Relaxed point defects in CaZnO2 (R-3m)

Each is one defect in a periodic cell, named by the atoms that it adds and removes. Nearby atoms may have rearranged, and its site needn't be the most stable one. Unless it was free, the lattice is the bulk crystal's, which may come from another functional.

One interstitial Au atom (AuCa15O30Zn15, charge +3), loosely relaxed in r2SCAN:
61
Lattice="4.8418 -6.5226 -5.1163 3.2278 -7.4544 5.1163 -8.0696 -0.9318 -5.1163" pbc="T T T"
Zn -1.815 -8.356 -7.706
Zn -3.227 -5.587 -7.698
O -1.546 -10.225 -6.572
O -3.257 -7.384 -6.555
O -4.995 -4.654 -6.578
O -0.105 -7.422 -6.404
Ca -3.158 -9.287 -5.274
Ca -1.564 -12.123 -5.188
Ca -3.355 -3.784 -5.236
Ca 0.117 -14.843 -5.053
Ca -1.658 -6.478 -5.068
Ca 1.53 -6.47 -5.061
Ca 3.123 -9.263 -4.964
Ca -0.056 -9.318 -4.946
O -1.688 -2.951 -4.156
O -4.987 -2.88 -3.88
O 3.248 -11.207 -3.756
O 1.756 -13.975 -3.691
O 0.032 -11.235 -3.706
O -1.661 -8.351 -3.69
O 4.822 -8.359 -3.732
O 1.568 -8.319 -3.654
O -3.255 -5.557 -3.697
O 3.266 -5.574 -3.743
O 0.004 -5.505 -3.648
Zn 1.753 -4.741 -2.65
Zn -1.444 -10.266 -2.565
Zn 4.842 -10.249 -2.583
Zn -3.167 -7.373 -2.568
Zn -0.013 -7.401 -2.555
Zn 3.229 -7.403 -2.635
Zn -1.642 -4.753 -2.6
Zn -4.899 -4.747 -2.581
Au -1.689 -1.771 -2.631
Zn 3.092 -12.989 -2.464
Zn 1.63 -10.305 -2.542
Zn -4.084 -2.191 -2.38
O -0.42 -3.161 -1.715
O 4.826 -12.135 -1.488
O 0.011 -9.326 -1.457
O 3.306 -9.341 -1.501
O 1.585 -12.114 -1.405
O -4.797 -6.527 -1.44
O -1.553 -6.474 -1.356
O 1.573 -6.434 -1.387
O -3.106 -9.239 -1.299
O -3.339 -3.713 -1.343
O -1.595 -0.643 -1.068
Ca 1.721 -8.414 -0.267
Ca 3.298 -11.182 -0.061
Ca 1.478 -2.805 -0.073
Ca -1.517 -8.416 0.014
Ca -3.206 -5.581 -0.019
Ca 3.214 -5.586 -0.005
Ca 0.01 -5.74 0.151
O 4.975 -10.25 1.257
O 3.343 -7.467 1.32
O 1.579 -4.669 1.355
O 0.338 -7.777 1.52
Zn 3.987 -9.067 2.379
Zn 1.665 -6.378 2.628

One interstitial Au atom (AuCa15O30Zn15, charge +1), loosely relaxed in r2SCAN:
61
Lattice="4.8418 -6.5226 -5.1163 3.2278 -7.4544 5.1163 -8.0696 -0.9318 -5.1163" pbc="T T T"
Zn -3.208 -5.565 -7.697
Zn -1.805 -8.349 -7.644
O -4.916 -4.605 -6.567
O -1.598 -10.213 -6.545
O -3.259 -7.414 -6.522
O -0.094 -7.456 -6.417
Ca -1.574 -12.144 -5.189
Ca -3.28 -3.741 -5.231
Ca 0.096 -14.844 -5.056
Ca 3.203 -9.259 -5.113
Ca -1.664 -6.489 -5.109
Ca -0.057 -9.333 -4.996
Ca 1.52 -6.459 -5.037
O -1.615 -2.949 -4.103
O 3.23 -11.117 -3.76
O -4.895 -2.814 -3.848
O 1.679 -13.976 -3.688
O 0.013 -11.212 -3.728
O -1.655 -8.375 -3.704
O 1.586 -8.367 -3.722
O 4.822 -8.355 -3.722
O -0.056 -5.55 -3.703
O 3.251 -5.562 -3.703
O -3.262 -5.544 -3.747
Zn 3.258 -13.02 -2.62
Zn 1.67 -10.251 -2.583
Zn -1.446 -10.243 -2.561
Zn 4.828 -10.213 -2.569
Zn -3.28 -7.463 -2.602
Zn -0.053 -7.422 -2.567
Zn 3.199 -7.431 -2.614
Zn -4.861 -4.78 -2.561
Zn -1.644 -4.748 -2.609
Zn 1.689 -4.744 -2.568
Au -1.62 -1.645 -2.643
Zn -3.94 -2.153 -2.382
O 1.613 -12.122 -1.457
O 4.852 -12.097 -1.461
O 0.004 -9.292 -1.453
O 3.25 -9.291 -1.454
O -4.788 -6.517 -1.414
O -1.623 -6.498 -1.416
O 1.602 -6.485 -1.444
O -3.32 -3.769 -1.356
O 0.053 -3.731 -1.396
O -3.154 -9.303 -1.348
O -1.622 -0.587 -1.023
Ca 1.624 -8.339 -0.153
Ca 3.27 -11.2 -0.12
Ca 3.21 -5.548 -0.051
Ca -1.56 -8.354 -0.008
Ca 4.826 -8.364 -0.03
Ca -3.197 -5.585 0.009
Ca -0.008 -5.543 -0.039
Ca 1.59 -2.8 0.083
O 4.939 -10.294 1.233
O -0.018 -7.323 1.319
O 3.262 -7.341 1.304
O 1.614 -4.634 1.39
Zn 1.577 -6.384 2.498
Zn 3.931 -9.596 2.666

One interstitial Au atom (AuCa15O30Zn15, charge -1), loosely relaxed in r2SCAN:
61
Lattice="4.8418 -6.5226 -5.1163 3.2278 -7.4544 5.1163 -8.0696 -0.9318 -5.1163" pbc="T T T"
Zn -2.571 -8.254 -8.044
Zn -3.246 -5.505 -7.739
O -1.56 -10.261 -6.419
O -3.1 -7.385 -6.447
O 0.326 -7.297 -6.417
O -4.562 -4.586 -6.449
Ca -6.282 -3.795 -5.417
Ca 0.118 -9.284 -5.253
Ca -4.732 -6.543 -5.266
Ca -3.137 -9.29 -5.181
Ca -1.424 -6.53 -5.21
Ca -1.477 -12.009 -5.128
Ca -3.023 -3.738 -5.105
Ca 3.44 -9.27 -4.928
Ca 1.91 -6.505 -4.937
O 3.773 -7.325 -3.959
O 1.565 -13.995 -3.795
O -1.513 -8.379 -3.779
O -3.072 -5.65 -3.782
O 3.326 -11.266 -3.68
O 0.123 -11.107 -3.744
O 1.463 -8.518 -3.668
O 0.074 -5.588 -3.741
O -1.442 -2.822 -3.741
O 3.126 -5.059 -3.595
Au -5.052 -2.687 -3.105
Zn -3.037 -7.485 -2.688
Zn -4.699 -5.07 -2.727
Zn 1.545 -4.582 -2.655
Zn 1.679 -10.323 -2.565
Zn -1.436 -10.218 -2.611
Zn -0.008 -7.491 -2.595
Zn 3.366 -13.114 -2.528
Zn 5.121 -10.463 -2.518
Zn -1.513 -4.646 -2.539
Zn 2.83 -7.671 -2.401
Zn -2.861 -1.861 -2.442
O -1.419 -0.903 -1.562
O -3.058 -9.289 -1.465
O 0.123 -3.751 -1.46
O 1.76 -12.093 -1.41
O 5.035 -12.121 -1.381
O -1.532 -6.505 -1.425
O -4.683 -6.437 -1.392
O 0.045 -9.315 -1.318
O 3.227 -9.31 -1.339
O 1.609 -6.569 -1.348
O -2.913 -3.69 -1.302
Ca -4.7 -8.296 -0.313
Ca -1.533 -8.286 -0.051
Ca 3.385 -11.194 -0.048
Ca 0.079 -5.552 -0.012
Ca -3.11 -5.534 0.024
Ca 1.657 -8.397 0.075
O 0.054 -7.403 1.344
O 1.811 -4.896 1.325
O 4.894 -10.118 1.373
O 3.36 -7.422 1.353
O 0.544 -2.54 1.356
Zn 3.38 -9.277 2.445
Zn 1.65 -6.585 2.463

One interstitial Au atom (AuCa15O30Zn15, atomic moments summing to 0.7 μB), loosely relaxed in r2SCAN:
61
Lattice="4.8418 -6.5226 -5.1163 3.2278 -7.4544 5.1163 -8.0696 -0.9318 -5.1163" pbc="T T T"
Zn -3.208 -5.564 -7.697
Zn -1.799 -8.358 -7.638
O -4.902 -4.603 -6.574
O -1.631 -10.225 -6.525
O -3.267 -7.413 -6.528
O -0.16 -7.457 -6.406
Ca -4.865 -6.448 -5.191
Ca -3.3 -3.727 -5.217
Ca 0.105 -14.86 -5.062
Ca 3.192 -9.268 -5.115
Ca -1.679 -6.474 -5.099
Ca 1.519 -6.487 -5.072
Ca -0.066 -9.346 -5.003
O -1.624 -3.039 -4.087
O 3.232 -11.106 -3.757
O -3.265 -5.531 -3.75
O -4.957 -2.819 -3.819
O 1.68 -13.967 -3.688
O 0.018 -11.213 -3.719
O -1.652 -8.372 -3.703
O 1.589 -8.376 -3.728
O 4.807 -8.364 -3.723
O -0.041 -5.57 -3.719
O 3.243 -5.577 -3.708
Zn 3.264 -13.024 -2.609
Zn 1.669 -10.251 -2.568
Zn -1.449 -10.233 -2.555
Zn 4.838 -10.221 -2.57
Zn -3.283 -7.452 -2.601
Zn -0.044 -7.419 -2.564
Zn 3.194 -7.426 -2.608
Zn -4.853 -4.771 -2.56
Zn -1.642 -4.738 -2.614
Zn 1.671 -4.721 -2.588
Au -1.631 -1.745 -2.61
Zn -3.937 -2.108 -2.398
O 1.61 -12.113 -1.45
O 4.845 -12.108 -1.458
O 0.028 -9.282 -1.437
O 3.243 -9.292 -1.436
O -4.783 -6.534 -1.41
O -1.614 -6.493 -1.421
O 1.606 -6.503 -1.448
O 0.075 -3.753 -1.402
O -3.09 -9.295 -1.335
O -3.358 -3.813 -1.325
O -1.6 -0.562 -1.052
Ca 3.282 -11.199 -0.108
Ca 6.503 -11.232 -0.084
Ca 1.635 -8.335 -0.111
Ca -0.004 -5.527 -0.053
Ca 4.82 -8.356 -0.02
Ca -1.546 -8.341 0.012
Ca -3.197 -5.597 0.017
Ca 1.58 -2.797 0.059
O 4.986 -10.311 1.239
O -0.011 -7.267 1.292
O 3.263 -7.258 1.269
O 1.612 -4.62 1.395
Zn 1.596 -6.428 2.473
Zn 3.94 -9.515 2.614

One interstitial Au atom (AuCa15O30Zn15, charge +2, atomic moments summing to 0.9 μB), relaxed in r2SCAN:
61
Lattice="4.8418 -6.5226 -5.1163 3.2278 -7.4544 5.1163 -8.0696 -0.9318 -5.1163" pbc="T T T"
Zn -3.21 -5.568 -7.697
Zn -1.814 -8.347 -7.639
O -4.931 -4.633 -6.559
O -1.576 -10.213 -6.55
O -3.266 -7.424 -6.505
O -0.091 -7.429 -6.415
Ca -1.565 -12.139 -5.184
Ca -3.29 -3.762 -5.233
Ca 0.103 -14.835 -5.055
Ca 3.206 -9.241 -5.066
Ca -1.668 -6.486 -5.103
Ca -0.051 -9.313 -5.002
Ca 1.528 -6.452 -5.03
O -1.626 -2.928 -4.119
O 3.237 -11.138 -3.762
O -4.892 -2.837 -3.845
O 1.692 -13.965 -3.691
O 0.023 -11.203 -3.739
O -1.676 -8.374 -3.708
O 1.582 -8.353 -3.707
O 4.831 -8.345 -3.716
O -3.27 -5.57 -3.729
O 3.264 -5.566 -3.706
O -0.053 -5.543 -3.695
Zn 3.224 -13.017 -2.592
Zn -1.44 -10.259 -2.571
Zn 1.663 -10.267 -2.59
Zn 4.821 -10.218 -2.568
Zn -3.244 -7.452 -2.571
Zn -0.056 -7.418 -2.58
Zn 3.21 -7.421 -2.613
Zn -4.864 -4.753 -2.578
Zn -1.627 -4.743 -2.603
Zn 1.702 -4.747 -2.579
Zn -3.953 -2.091 -2.413
O 1.604 -12.121 -1.456
O 4.846 -12.092 -1.459
O -0.012 -9.309 -1.467
O 3.259 -9.3 -1.47
O -4.784 -6.502 -1.431
O -1.617 -6.504 -1.406
O 1.595 -6.473 -1.44
O -3.255 -3.685 -1.398
O -0.01 -3.686 -1.409
O -3.159 -9.3 -1.346
O -1.615 -0.577 -1.051
Ca 1.614 -8.363 -0.231
Ca 3.268 -11.2 -0.119
Ca -1.566 -8.372 -0.015
Ca 4.836 -8.386 -0.042
Ca -3.194 -5.564 -0.01
Ca -0.01 -5.559 -0.03
Ca 3.201 -5.579 -0.025
Ca 1.584 -2.806 0.081
O 4.944 -10.307 1.236
O 3.201 -7.452 1.365
O 0.019 -7.41 1.365
O 1.604 -4.652 1.385
Au 1.619 -9.073 2.438
Zn 1.568 -6.343 2.554
Zn 3.953 -9.589 2.66
